Relaxed structures from a DFT study of an adlayer of OH on Si/Ti-terminated Ti5Si3(0001)

They can include metastable forms and reference structures, such as a clean host or a free molecule. Learned potentials proposed many of the starting structures, and made any amorphous part.

A slab (HOSi36Ti54, net moment 0.9 μB), relaxed in rev-vdW-DF2 with the first 48 atoms held:
92
Lattice="12.894 0 0 -6.447 11.1665 0 0 0 25" pbc="T T F"
Si 6.447 0.807 6
Si 2.525 1.458 6
Si 10.369 1.458 6
Ti 0 1.858 6
Ti 4.838 2.793 6
Ti 8.056 2.793 6
Si 0 4.529 6
Si 3.922 5.18 6
Si 8.972 5.18 6
Ti 6.447 5.58 6
Ti -1.609 6.515 6
Ti 1.609 6.515 6
Si 6.447 8.251 6
Si -2.525 8.902 6
Si 2.525 8.902 6
Ti 0 9.303 6
Ti -4.838 10.237 6
Ti 4.838 10.237 6
Ti 4.298 0 7.276
Ti 8.596 0 7.276
Ti -2.149 3.722 7.276
Ti 2.149 3.722 7.276
Ti -4.298 7.444 7.276
Ti 4.298 7.444 7.276
Ti 1.609 0.929 8.552
Ti 11.285 0.929 8.552
Ti 6.447 1.864 8.552
Si 3.922 2.264 8.552
Si 8.972 2.264 8.552
Si 0 2.915 8.552
Ti 4.838 4.651 8.552
Ti 8.056 4.651 8.552
Ti 0 5.586 8.552
Si -2.525 5.987 8.552
Si 2.525 5.987 8.552
Si 6.447 6.637 8.552
Ti -1.609 8.373 8.552
Ti 1.609 8.373 8.552
Ti 6.447 9.308 8.552
Si -3.922 9.709 8.552
Si 3.922 9.709 8.552
Si 0 10.36 8.552
Ti 4.298 0 9.829
Ti 8.596 0 9.829
Ti -2.149 3.722 9.829
Ti 2.149 3.722 9.829
Ti -4.298 7.444 9.829
Ti 4.298 7.444 9.829
Si 6.447 0.77 11.118
Si 2.568 1.482 11.123
Si 10.326 1.483 11.123
Ti 0 1.83 11.081
Ti 4.874 2.814 11.058
Ti 8.02 2.814 11.057
Si 0 4.503 11.079
Si 3.889 5.199 11.12
Si 9.003 5.198 11.119
Ti 6.446 5.539 11.059
Ti -1.58 6.533 11.084
Ti 1.578 6.533 11.083
Si 6.447 8.202 11.123
Si -2.548 8.915 11.079
Si 2.547 8.915 11.079
Ti 0 9.268 11.084
Ti -4.862 10.251 11.079
Ti 4.862 10.251 11.081
Ti -2.109 3.758 12.534
Ti 2.108 3.756 12.534
Ti -4.247 7.459 12.534
Ti 4.248 7.462 12.534
Ti -2.137 11.114 12.534
Ti 2.138 11.113 12.534
Ti 1.583 0.913 13.476
Ti 11.31 0.914 13.477
Ti 6.447 1.923 13.491
Si 3.862 2.229 13.529
Si 9.032 2.229 13.528
Ti 4.89 4.621 13.49
Ti 8.004 4.621 13.491
Ti 0 5.577 13.472
Si 6.447 6.707 13.53
Ti -1.616 8.377 13.471
Ti 1.618 8.377 13.472
Ti 6.448 9.339 13.476
Si 0 2.876 13.705
Si -2.504 5.998 13.694
Si 2.506 5.997 13.69
Si -3.954 9.727 13.702
Si 3.956 9.728 13.705
Si 0 10.335 13.694
O 6.447 3.721 14.618
H 6.446 3.722 15.592

A slab (HOSi36Ti54, net moment 1.8 μB), relaxed in rev-vdW-DF2 with the first 48 atoms held:
92
Lattice="12.894 0 0 -6.447 11.1665 0 0 0 25" pbc="T T F"
Si 6.447 0.807 6
Si 2.525 1.458 6
Si 10.369 1.458 6
Ti 0 1.858 6
Ti 4.838 2.793 6
Ti 8.056 2.793 6
Si 0 4.529 6
Si 3.922 5.18 6
Si 8.972 5.18 6
Ti 6.447 5.58 6
Ti -1.609 6.515 6
Ti 1.609 6.515 6
Si 6.447 8.251 6
Si -2.525 8.902 6
Si 2.525 8.902 6
Ti 0 9.303 6
Ti -4.838 10.237 6
Ti 4.838 10.237 6
Ti 4.298 0 7.276
Ti 8.596 0 7.276
Ti -2.149 3.722 7.276
Ti 2.149 3.722 7.276
Ti -4.298 7.444 7.276
Ti 4.298 7.444 7.276
Ti 1.609 0.929 8.552
Ti 11.285 0.929 8.552
Ti 6.447 1.864 8.552
Si 3.922 2.264 8.552
Si 8.972 2.264 8.552
Si 0 2.915 8.552
Ti 4.838 4.651 8.552
Ti 8.056 4.651 8.552
Ti 0 5.586 8.552
Si -2.525 5.987 8.552
Si 2.525 5.987 8.552
Si 6.447 6.637 8.552
Ti -1.609 8.373 8.552
Ti 1.609 8.373 8.552
Ti 6.447 9.308 8.552
Si -3.922 9.709 8.552
Si 3.922 9.709 8.552
Si 0 10.36 8.552
Ti 4.298 0 9.829
Ti 8.596 0 9.829
Ti -2.149 3.722 9.829
Ti 2.149 3.722 9.829
Ti -4.298 7.444 9.829
Ti 4.298 7.444 9.829
Si 6.447 0.773 11.082
Si 2.556 1.477 11.085
Si 10.337 1.478 11.085
Ti 0 1.835 11.066
Ti 4.869 2.805 11.08
Ti 8.025 2.805 11.079
Si 0 4.498 11.092
Si 3.894 5.187 11.082
Si 8.998 5.186 11.081
Ti 6.447 5.537 11.071
Ti -1.586 6.533 11.09
Ti 1.585 6.533 11.089
Si -2.569 8.925 11.114
Si 2.568 8.925 11.113
Ti 0 9.268 11.081
Ti -4.869 10.264 11.059
Ti 4.869 10.264 11.061
Si 6.447 8.211 11.192
Ti 4.314 0.019 12.532
Ti 8.581 0.017 12.532
Ti 2.155 3.72 12.538
Ti 10.738 3.721 12.538
Ti 4.28 7.386 12.532
Ti 8.615 7.384 12.533
Ti 1.604 0.907 13.444
Ti 11.288 0.908 13.443
Ti 6.447 1.844 13.466
Ti 4.81 4.649 13.468
Ti 8.084 4.65 13.469
Ti 0.001 5.553 13.475
Ti -1.609 8.369 13.48
Ti 1.61 8.369 13.48
Si 6.447 6.563 13.638
Si -3.913 9.692 13.556
Si 3.916 9.693 13.56
Si 3.95 2.278 13.679
Si 8.944 2.277 13.677
Si 0 2.865 13.655
Si -2.473 5.994 13.708
Si 2.475 5.994 13.705
Si 0 10.316 13.681
Ti 6.449 9.241 13.875
O 6.453 9.249 15.665
H 6.456 9.086 16.617

A slab (H3O3Si36Ti54, net moment 1.3 μB), relaxed in rev-vdW-DF2 with the first 48 atoms held:
96
Lattice="12.894 0 0 -6.447 11.1665 0 0 0 25" pbc="T T F"
Si 6.447 0.807 6
Si 2.525 1.458 6
Si 10.369 1.458 6
Ti 0 1.858 6
Ti 4.838 2.793 6
Ti 8.056 2.793 6
Si 0 4.529 6
Si 3.922 5.18 6
Si 8.972 5.18 6
Ti 6.447 5.58 6
Ti -1.609 6.515 6
Ti 1.609 6.515 6
Si 6.447 8.251 6
Si -2.525 8.902 6
Si 2.525 8.902 6
Ti 0 9.303 6
Ti -4.838 10.237 6
Ti 4.838 10.237 6
Ti 4.298 0 7.276
Ti 8.596 0 7.276
Ti -2.149 3.722 7.276
Ti 2.149 3.722 7.276
Ti -4.298 7.444 7.276
Ti 4.298 7.444 7.276
Ti 1.609 0.929 8.552
Ti 11.285 0.929 8.552
Ti 6.447 1.864 8.552
Si 3.922 2.264 8.552
Si 8.972 2.264 8.552
Si 0 2.915 8.552
Ti 4.838 4.651 8.552
Ti 8.056 4.651 8.552
Ti 0 5.586 8.552
Si -2.525 5.987 8.552
Si 2.525 5.987 8.552
Si 6.447 6.637 8.552
Ti -1.609 8.373 8.552
Ti 1.609 8.373 8.552
Ti 6.447 9.308 8.552
Si -3.922 9.709 8.552
Si 3.922 9.709 8.552
Si 0 10.36 8.552
Ti 4.298 0 9.829
Ti 8.596 0 9.829
Ti -2.149 3.722 9.829
Ti 2.149 3.722 9.829
Ti -4.298 7.444 9.829
Ti 4.298 7.444 9.829
Si 6.447 0.767 11.124
Si 2.559 1.477 11.124
Si 10.334 1.478 11.125
Ti 0 1.823 11.072
Ti 4.868 2.811 11.072
Ti 8.025 2.811 11.072
Si 0 4.489 11.124
Si 3.887 5.2 11.125
Si 9.006 5.2 11.124
Ti 6.447 5.545 11.072
Ti -1.579 6.533 11.072
Ti 1.578 6.533 11.072
Si 6.447 8.212 11.124
Si -2.56 8.922 11.125
Si 2.559 8.922 11.124
Ti 0 9.268 11.072
Ti -4.869 10.255 11.072
Ti 4.868 10.255 11.072
Ti 4.299 0.001 12.514
Ti 8.596 -0.001 12.514
Ti -2.148 3.723 12.514
Ti 2.149 3.721 12.514
Ti -4.298 7.444 12.514
Ti 4.299 7.445 12.514
Ti 1.546 0.892 13.499
Ti 11.35 0.891 13.498
Ti 6.448 1.938 13.498
Ti 4.904 4.614 13.498
Ti 7.993 4.614 13.499
Ti 0.001 5.66 13.498
Ti -1.544 8.336 13.498
Ti 1.546 8.336 13.499
Ti 6.448 9.383 13.498
Si 3.863 2.23 13.588
Si 9.033 2.229 13.586
Si 0 2.984 13.589
Si -2.585 5.952 13.588
Si 2.586 5.951 13.586
Si 6.447 6.706 13.589
Si -3.861 9.674 13.586
Si 3.862 9.674 13.588
Si 0 10.429 13.589
O 0.001 -0.001 14.647
O 6.448 3.721 14.647
O 0.001 7.443 14.647
H 6.447 3.721 15.62
H 0 7.443 15.62
H 6.445 11.165 15.62

A slab (H3O3Si36Ti54, net moment 0.3 μB), relaxed in rev-vdW-DF2 with the first 48 atoms held:
96
Lattice="12.894 0 0 -6.447 11.1665 0 0 0 25" pbc="T T F"
Si 6.447 0.807 6
Si 2.525 1.458 6
Si 10.369 1.458 6
Ti 0 1.858 6
Ti 4.838 2.793 6
Ti 8.056 2.793 6
Si 0 4.529 6
Si 3.922 5.18 6
Si 8.972 5.18 6
Ti 6.447 5.58 6
Ti -1.609 6.515 6
Ti 1.609 6.515 6
Si 6.447 8.251 6
Si -2.525 8.902 6
Si 2.525 8.902 6
Ti 0 9.303 6
Ti -4.838 10.237 6
Ti 4.838 10.237 6
Ti 4.298 0 7.276
Ti 8.596 0 7.276
Ti -2.149 3.722 7.276
Ti 2.149 3.722 7.276
Ti -4.298 7.444 7.276
Ti 4.298 7.444 7.276
Ti 1.609 0.929 8.552
Ti 11.285 0.929 8.552
Ti 6.447 1.864 8.552
Si 3.922 2.264 8.552
Si 8.972 2.264 8.552
Si 0 2.915 8.552
Ti 4.838 4.651 8.552
Ti 8.056 4.651 8.552
Ti 0 5.586 8.552
Si -2.525 5.987 8.552
Si 2.525 5.987 8.552
Si 6.447 6.637 8.552
Ti -1.609 8.373 8.552
Ti 1.609 8.373 8.552
Ti 6.447 9.308 8.552
Si -3.922 9.709 8.552
Si 3.922 9.709 8.552
Si 0 10.36 8.552
Ti 4.298 0 9.829
Ti 8.596 0 9.829
Ti -2.149 3.722 9.829
Ti 2.149 3.722 9.829
Ti -4.298 7.444 9.829
Ti 4.298 7.444 9.829
Ti 6.446 5.539 11.048
Si 6.447 0.757 11.134
Si 2.562 1.48 11.102
Si 10.331 1.482 11.103
Ti 0 1.841 11.074
Ti 4.871 2.806 11.059
Ti 8.022 2.806 11.057
Si 0 4.512 11.088
Si 3.881 5.194 11.142
Si 9.011 5.193 11.139
Ti -1.582 6.538 11.074
Ti 1.579 6.538 11.072
Si -2.56 8.92 11.114
Si 2.558 8.92 11.111
Ti 0 9.257 11.072
Ti -4.867 10.26 11.072
Ti 4.867 10.262 11.075
Si 6.448 8.202 11.206
Ti -2.084 3.709 12.521
Ti 2.083 3.705 12.521
Ti -4.267 7.446 12.516
Ti 4.263 7.45 12.516
Ti -2.169 11.144 12.514
Ti 2.174 11.14 12.514
Ti 1.561 0.879 13.453
Ti 11.328 0.882 13.458
Ti 6.447 1.936 13.493
Si 3.856 2.231 13.545
Si 9.037 2.231 13.54
Ti 4.901 4.599 13.5
Ti 7.993 4.601 13.499
Ti 0 5.641 13.491
Si 6.444 6.666 13.5
Ti -1.55 8.335 13.499
Ti 1.558 8.338 13.502
Si -2.582 5.932 13.587
Si 2.583 5.929 13.581
Si -3.907 9.694 13.619
Si 3.917 9.695 13.627
Si 0.002 10.429 13.572
Si -0.001 2.87 13.726
Ti 6.457 9.268 13.928
O 0.004 7.436 14.629
O 6.448 3.715 14.652
H 6.446 3.709 15.626
H 0.006 7.422 15.602
O 6.517 9.267 15.743
H 7.148 9.212 16.473

A slab (H4O4Si36Ti54, net moment 1.3 μB), relaxed in rev-vdW-DF2 with the first 48 atoms held:
98
Lattice="12.894 0 0 -6.447 11.1665 0 0 0 25" pbc="T T F"
Si 6.447 0.807 6
Si 2.525 1.458 6
Si 10.369 1.458 6
Ti 0 1.858 6
Ti 4.838 2.793 6
Ti 8.056 2.793 6
Si 0 4.529 6
Si 3.922 5.18 6
Si 8.972 5.18 6
Ti 6.447 5.58 6
Ti -1.609 6.515 6
Ti 1.609 6.515 6
Si 6.447 8.251 6
Si -2.525 8.902 6
Si 2.525 8.902 6
Ti 0 9.303 6
Ti -4.838 10.237 6
Ti 4.838 10.237 6
Ti 4.298 0 7.276
Ti 8.596 0 7.276
Ti -2.149 3.722 7.276
Ti 2.149 3.722 7.276
Ti -4.298 7.444 7.276
Ti 4.298 7.444 7.276
Ti 1.609 0.929 8.552
Ti 11.285 0.929 8.552
Ti 6.447 1.864 8.552
Si 3.922 2.264 8.552
Si 8.972 2.264 8.552
Si 0 2.915 8.552
Ti 4.838 4.651 8.552
Ti 8.056 4.651 8.552
Ti 0 5.586 8.552
Si -2.525 5.987 8.552
Si 2.525 5.987 8.552
Si 6.447 6.637 8.552
Ti -1.609 8.373 8.552
Ti 1.609 8.373 8.552
Ti 6.447 9.308 8.552
Si -3.922 9.709 8.552
Si 3.922 9.709 8.552
Si 0 10.36 8.552
Ti 4.298 0 9.829
Ti 8.596 0 9.829
Ti -2.149 3.722 9.829
Ti 2.149 3.722 9.829
Ti -4.298 7.444 9.829
Ti 4.298 7.444 9.829
Ti 6.446 5.54 11.046
Si 6.447 0.76 11.124
Si 2.561 1.478 11.118
Si 10.332 1.479 11.12
Ti -0.001 1.816 11.051
Ti 4.872 2.802 11.073
Ti 8.02 2.802 11.071
Si 3.896 5.191 11.11
Si 8.996 5.191 11.108
Ti -1.584 6.524 11.082
Ti 1.582 6.524 11.08
Si -2.563 8.921 11.131
Si 2.562 8.921 11.13
Ti 0 9.258 11.075
Ti -4.863 10.256 11.064
Ti 4.862 10.256 11.065
Si 0 4.471 11.153
Si 6.447 8.208 11.205
Ti 2.178 3.725 12.513
Ti 10.715 3.728 12.513
Ti -4.275 7.417 12.506
Ti 4.276 7.42 12.505
Ti -2.145 11.162 12.513
Ti 2.145 11.16 12.513
Ti 1.537 0.88 13.491
Ti 11.358 0.88 13.491
Ti 6.447 1.922 13.502
Si 0 3.031 13.491
Ti 4.901 4.594 13.493
Ti 7.995 4.596 13.494
Ti 0 5.681 13.502
Si 6.447 6.657 13.496
Ti -1.558 8.338 13.515
Ti 1.56 8.338 13.515
Si -3.877 9.673 13.545
Si 3.878 9.674 13.547
Si 3.863 2.213 13.594
Si 9.032 2.212 13.59
Si -2.579 5.948 13.624
Si 2.58 5.947 13.618
Si 0 10.42 13.59
Ti 6.448 9.331 13.845
O 6.449 3.711 14.649
O 0.001 0.207 14.672
O 0.001 7.461 14.654
H 6.447 3.692 15.622
H 0 7.446 15.627
H 6.449 10.959 15.567
O 6.45 9.069 15.706
H 6.457 8.213 16.159

A slab (H4O4Si36Ti54, net moment 1.1 μB), relaxed in rev-vdW-DF2 with the first 48 atoms held:
98
Lattice="12.894 0 0 -6.447 11.1665 0 0 0 25" pbc="T T F"
Si 6.447 0.807 6
Si 2.525 1.458 6
Si 10.369 1.458 6
Ti 0 1.858 6
Ti 4.838 2.793 6
Ti 8.056 2.793 6
Si 0 4.529 6
Si 3.922 5.18 6
Si 8.972 5.18 6
Ti 6.447 5.58 6
Ti -1.609 6.515 6
Ti 1.609 6.515 6
Si 6.447 8.251 6
Si -2.525 8.902 6
Si 2.525 8.902 6
Ti 0 9.303 6
Ti -4.838 10.237 6
Ti 4.838 10.237 6
Ti 4.298 0 7.276
Ti 8.596 0 7.276
Ti -2.149 3.722 7.276
Ti 2.149 3.722 7.276
Ti -4.298 7.444 7.276
Ti 4.298 7.444 7.276
Ti 1.609 0.929 8.552
Ti 11.285 0.929 8.552
Ti 6.447 1.864 8.552
Si 3.922 2.264 8.552
Si 8.972 2.264 8.552
Si 0 2.915 8.552
Ti 4.838 4.651 8.552
Ti 8.056 4.651 8.552
Ti 0 5.586 8.552
Si -2.525 5.987 8.552
Si 2.525 5.987 8.552
Si 6.447 6.637 8.552
Ti -1.609 8.373 8.552
Ti 1.609 8.373 8.552
Ti 6.447 9.308 8.552
Si -3.922 9.709 8.552
Si 3.922 9.709 8.552
Si 0 10.36 8.552
Ti 4.298 0 9.829
Ti 8.596 0 9.829
Ti -2.149 3.722 9.829
Ti 2.149 3.722 9.829
Ti -4.298 7.444 9.829
Ti 4.298 7.444 9.829
Ti 6.457 5.527 11.044
Si 6.458 0.746 11.147
Si 2.562 1.48 11.125
Si 10.339 1.467 11.083
Ti 0.003 1.821 11.052
Ti 4.881 2.79 11.069
Ti 8.027 2.802 11.081
Si -0.001 4.477 11.144
Si 3.908 5.176 11.083
Si 9.006 5.195 11.119
Ti -1.578 6.528 11.074
Ti 1.588 6.511 11.094
Si -2.567 8.918 11.113
Si 2.536 8.918 11.115
Ti -0.019 9.257 11.063
Ti -4.874 10.255 11.073
Si 6.453 8.188 11.17
Ti 4.861 10.226 11.184
Ti 2.178 3.747 12.511
Ti 10.723 3.715 12.511
Ti -4.28 7.436 12.512
Ti 4.246 7.398 12.461
Ti -2.161 11.152 12.513
Ti 2.199 11.158 12.553
Ti 11.348 0.955 13.422
Ti 1.524 0.886 13.481
Ti 6.447 1.934 13.502
Si 0.012 3.021 13.523
Ti 4.893 4.606 13.48
Ti 7.983 4.602 13.494
Ti -0.008 5.674 13.502
Si 6.439 6.688 13.502
Ti -1.56 8.341 13.49
Ti 1.531 8.325 13.493
Si 3.857 2.216 13.575
Si 9.02 2.236 13.624
Si -2.585 5.943 13.596
Ti 6.45 9.364 13.593
Si -3.886 9.673 13.598
Si 0.004 10.44 13.558
Si 2.567 5.954 13.661
Si 3.83 9.595 13.688
O 12.831 0.074 14.583
O 6.427 3.727 14.646
O -0.027 7.469 14.645
O 4.944 9.249 15.14
H 4.766 8.314 15.37
H 6.27 11.11 15.543
H 6.434 3.716 15.618
H -0.005 7.468 15.617

A slab (H6O6Si36Ti54, net moment 1.2 μB), relaxed in rev-vdW-DF2 with the first 48 atoms held:
102
Lattice="12.894 0 0 -6.447 11.1665 0 0 0 25" pbc="T T F"
Si 6.447 0.807 6
Si 2.525 1.458 6
Si 10.369 1.458 6
Ti 0 1.858 6
Ti 4.838 2.793 6
Ti 8.056 2.793 6
Si 0 4.529 6
Si 3.922 5.18 6
Si 8.972 5.18 6
Ti 6.447 5.58 6
Ti -1.609 6.515 6
Ti 1.609 6.515 6
Si 6.447 8.251 6
Si -2.525 8.902 6
Si 2.525 8.902 6
Ti 0 9.303 6
Ti -4.838 10.237 6
Ti 4.838 10.237 6
Ti 4.298 0 7.276
Ti 8.596 0 7.276
Ti -2.149 3.722 7.276
Ti 2.149 3.722 7.276
Ti -4.298 7.444 7.276
Ti 4.298 7.444 7.276
Ti 1.609 0.929 8.552
Ti 11.285 0.929 8.552
Ti 6.447 1.864 8.552
Si 3.922 2.264 8.552
Si 8.972 2.264 8.552
Si 0 2.915 8.552
Ti 4.838 4.651 8.552
Ti 8.056 4.651 8.552
Ti 0 5.586 8.552
Si -2.525 5.987 8.552
Si 2.525 5.987 8.552
Si 6.447 6.637 8.552
Ti -1.609 8.373 8.552
Ti 1.609 8.373 8.552
Ti 6.447 9.308 8.552
Si -3.922 9.709 8.552
Si 3.922 9.709 8.552
Si 0 10.36 8.552
Ti 4.298 0 9.829
Ti 8.596 0 9.829
Ti -2.149 3.722 9.829
Ti 2.149 3.722 9.829
Ti -4.298 7.444 9.829
Ti 4.298 7.444 9.829
Ti -0.001 1.807 11.031
Ti 6.446 5.529 11.031
Ti -0.001 9.251 11.031
Si 2.554 1.467 11.111
Si 10.339 1.468 11.113
Ti 4.862 2.796 11.071
Ti 8.03 2.796 11.069
Si 3.892 5.19 11.113
Si 9 5.189 11.112
Ti -1.585 6.518 11.071
Ti 1.583 6.518 11.069
Si -2.555 8.912 11.113
Si 2.554 8.911 11.111
Ti -4.864 10.24 11.069
Ti 4.862 10.24 11.071
Si 6.447 0.745 11.223
Si 0 4.468 11.223
Si 6.447 8.19 11.223
Ti 2.189 3.693 12.5
Ti 10.704 3.695 12.5
Ti -4.258 7.415 12.5
Ti 4.257 7.418 12.5
Ti -2.19 11.14 12.5
Ti 2.189 11.137 12.5
Si -0.001 2.961 13.425
Si 6.446 6.684 13.425
Si -0.001 10.406 13.425
Ti 1.543 0.854 13.506
Ti 11.35 0.855 13.507
Ti 4.903 4.577 13.506
Ti 7.99 4.576 13.506
Ti -1.544 8.299 13.506
Ti 1.543 8.299 13.506
Si 3.879 2.207 13.58
Si 9.015 2.206 13.577
Si -2.568 5.929 13.58
Si 2.568 5.928 13.577
Si -3.879 9.65 13.578
Si 3.879 9.651 13.58
Ti 6.448 1.868 13.867
Ti 0.001 5.59 13.867
Ti 6.448 9.312 13.867
O -0.001 0.198 14.688
O 6.446 3.92 14.688
O -0.001 7.643 14.688
H 6.445 3.482 15.574
H -0.001 7.205 15.574
H 6.446 10.927 15.574
O 6.449 1.62 15.726
O 0.001 5.342 15.726
O 6.448 9.064 15.726
H 6.448 0.781 16.21
H 0.001 4.503 16.21
H 6.447 8.225 16.21

A slab (H6O6Si36Ti54, net moment 1.2 μB), relaxed in rev-vdW-DF2 with the first 48 atoms held:
102
Lattice="12.894 0 0 -6.447 11.1665 0 0 0 25" pbc="T T F"
Si 6.447 0.807 6
Si 2.525 1.458 6
Si 10.369 1.458 6
Ti 0 1.858 6
Ti 4.838 2.793 6
Ti 8.056 2.793 6
Si 0 4.529 6
Si 3.922 5.18 6
Si 8.972 5.18 6
Ti 6.447 5.58 6
Ti -1.609 6.515 6
Ti 1.609 6.515 6
Si 6.447 8.251 6
Si -2.525 8.902 6
Si 2.525 8.902 6
Ti 0 9.303 6
Ti -4.838 10.237 6
Ti 4.838 10.237 6
Ti 4.298 0 7.276
Ti 8.596 0 7.276
Ti -2.149 3.722 7.276
Ti 2.149 3.722 7.276
Ti -4.298 7.444 7.276
Ti 4.298 7.444 7.276
Ti 1.609 0.929 8.552
Ti 11.285 0.929 8.552
Ti 6.447 1.864 8.552
Si 3.922 2.264 8.552
Si 8.972 2.264 8.552
Si 0 2.915 8.552
Ti 4.838 4.651 8.552
Ti 8.056 4.651 8.552
Ti 0 5.586 8.552
Si -2.525 5.987 8.552
Si 2.525 5.987 8.552
Si 6.447 6.637 8.552
Ti -1.609 8.373 8.552
Ti 1.609 8.373 8.552
Ti 6.447 9.308 8.552
Si -3.922 9.709 8.552
Si 3.922 9.709 8.552
Si 0 10.36 8.552
Ti 4.298 0 9.829
Ti 8.596 0 9.829
Ti -2.149 3.722 9.829
Ti 2.149 3.722 9.829
Ti -4.298 7.444 9.829
Ti 4.298 7.444 9.829
Ti -1.566 6.525 11.024
Ti 0.016 9.261 11.02
Si 2.564 1.472 11.139
Si 10.345 1.466 11.112
Ti 0.007 1.81 11.052
Ti 4.858 2.813 11.055
Ti 8.045 2.8 11.077
Si 3.88 5.203 11.112
Ti 6.438 5.542 11.052
Ti 1.584 6.53 11.067
Si 6.453 8.195 11.147
Si -2.529 8.903 11.075
Si 2.561 8.916 11.112
Ti -4.854 10.238 11.095
Ti 4.879 10.242 11.079
Si 6.446 0.755 11.235
Si 0.003 4.485 11.186
Si 9.012 5.203 11.211
Ti 2.155 3.711 12.501
Ti 10.744 3.673 12.493
Ti 4.291 7.444 12.508
Ti -4.253 7.495 12.502
Ti -2.197 11.096 12.497
Ti 2.204 11.156 12.503
Si -2.509 5.964 13.436
Si 0.014 10.413 13.396
Ti 1.546 0.871 13.517
Ti 11.333 0.884 13.527
Si 3.856 2.195 13.509
Si 0.004 2.924 13.522
Ti 4.906 4.6 13.478
Si 6.47 6.72 13.494
Ti -1.512 8.31 13.482
Ti 1.553 8.309 13.501
Ti 6.451 9.367 13.527
Si 9 2.235 13.576
Si 2.589 5.942 13.561
Si 3.874 9.656 13.616
Si -3.869 9.662 13.691
Ti 0.017 5.604 13.828
Ti 6.433 1.869 13.913
Ti 8.073 4.659 13.911
O 6.324 3.813 14.681
O 0.012 7.663 14.687
O 6.433 11.163 14.662
H 0.02 7.178 15.55
H 6.447 11.139 15.635
O 6.391 1.448 15.716
H 6.386 3.754 15.658
O 8.458 4.886 15.704
O -0.027 5.352 15.697
H 6.444 0.561 16.102
H 9.303 5.189 16.073
H 0.126 4.522 16.172

A slab (H6O6Si36Ti54, net moment 1.1 μB), relaxed in rev-vdW-DF2 with the first 48 atoms held:
102
Lattice="12.894 0 0 -6.447 11.1665 0 0 0 25" pbc="T T F"
Si 6.447 0.807 6
Si 2.525 1.458 6
Si 10.369 1.458 6
Ti 0 1.858 6
Ti 4.838 2.793 6
Ti 8.056 2.793 6
Si 0 4.529 6
Si 3.922 5.18 6
Si 8.972 5.18 6
Ti 6.447 5.58 6
Ti -1.609 6.515 6
Ti 1.609 6.515 6
Si 6.447 8.251 6
Si -2.525 8.902 6
Si 2.525 8.902 6
Ti 0 9.303 6
Ti -4.838 10.237 6
Ti 4.838 10.237 6
Ti 4.298 0 7.276
Ti 8.596 0 7.276
Ti -2.149 3.722 7.276
Ti 2.149 3.722 7.276
Ti -4.298 7.444 7.276
Ti 4.298 7.444 7.276
Ti 1.609 0.929 8.552
Ti 11.285 0.929 8.552
Ti 6.447 1.864 8.552
Si 3.922 2.264 8.552
Si 8.972 2.264 8.552
Si 0 2.915 8.552
Ti 4.838 4.651 8.552
Ti 8.056 4.651 8.552
Ti 0 5.586 8.552
Si -2.525 5.987 8.552
Si 2.525 5.987 8.552
Si 6.447 6.637 8.552
Ti -1.609 8.373 8.552
Ti 1.609 8.373 8.552
Ti 6.447 9.308 8.552
Si -3.922 9.709 8.552
Si 3.922 9.709 8.552
Si 0 10.36 8.552
Ti 4.298 0 9.829
Ti 8.596 0 9.829
Ti -2.149 3.722 9.829
Ti 2.149 3.722 9.829
Ti -4.298 7.444 9.829
Ti 4.298 7.444 9.829
Ti 0.002 1.821 11.037
Ti 4.871 2.803 11.034
Ti -1.561 6.538 11.036
Ti 4.877 10.269 11.046
Si 6.45 0.755 11.146
Si 10.346 1.478 11.081
Ti 8.031 2.814 11.086
Si 3.908 5.199 11.075
Ti 1.598 6.536 11.082
Si 6.44 8.226 11.108
Si -2.532 8.919 11.08
Ti 0.026 9.265 11.053
Ti -4.849 10.246 11.089
Si 2.561 1.477 11.203
Si 0.004 4.487 11.194
Si 9.037 5.206 11.171
Ti 6.477 5.558 11.184
Si 2.596 8.929 11.169
Ti 8.632 0.05 12.509
Ti 10.74 3.683 12.499
Ti 2.175 3.76 12.488
Ti -4.28 7.504 12.459
Ti -2.159 11.123 12.499
Ti 4.348 7.381 12.554
Ti 4.847 4.603 13.434
Ti 11.358 0.89 13.47
Ti 6.458 1.989 13.484
Si 3.882 2.222 13.462
Si 0.02 2.934 13.467
Si -2.553 5.966 13.465
Ti -1.536 8.344 13.485
Ti 1.522 8.32 13.509
Ti 6.467 9.4 13.495
Si 3.819 9.626 13.48
Si 0.022 10.488 13.495
Ti 8.036 4.628 13.616
Si 2.56 5.97 13.613
Si -3.879 9.682 13.631
Si 9.027 2.259 13.652
Si 6.514 6.775 13.703
Ti 1.579 0.911 13.848
Ti 0.001 5.606 13.855
O 6.353 3.76 14.592
O -0.023 7.653 14.682
O 6.226 11.059 14.671
O 7.375 5.989 15.152
H 8.088 6.613 15.398
H 6.431 3.939 15.548
H 0.159 0.115 15.555
H -0.029 7.239 15.577
O 1.76 1.085 15.713
O -0.053 5.339 15.711
H 2.521 1.444 16.192
H -0.028 4.479 16.159
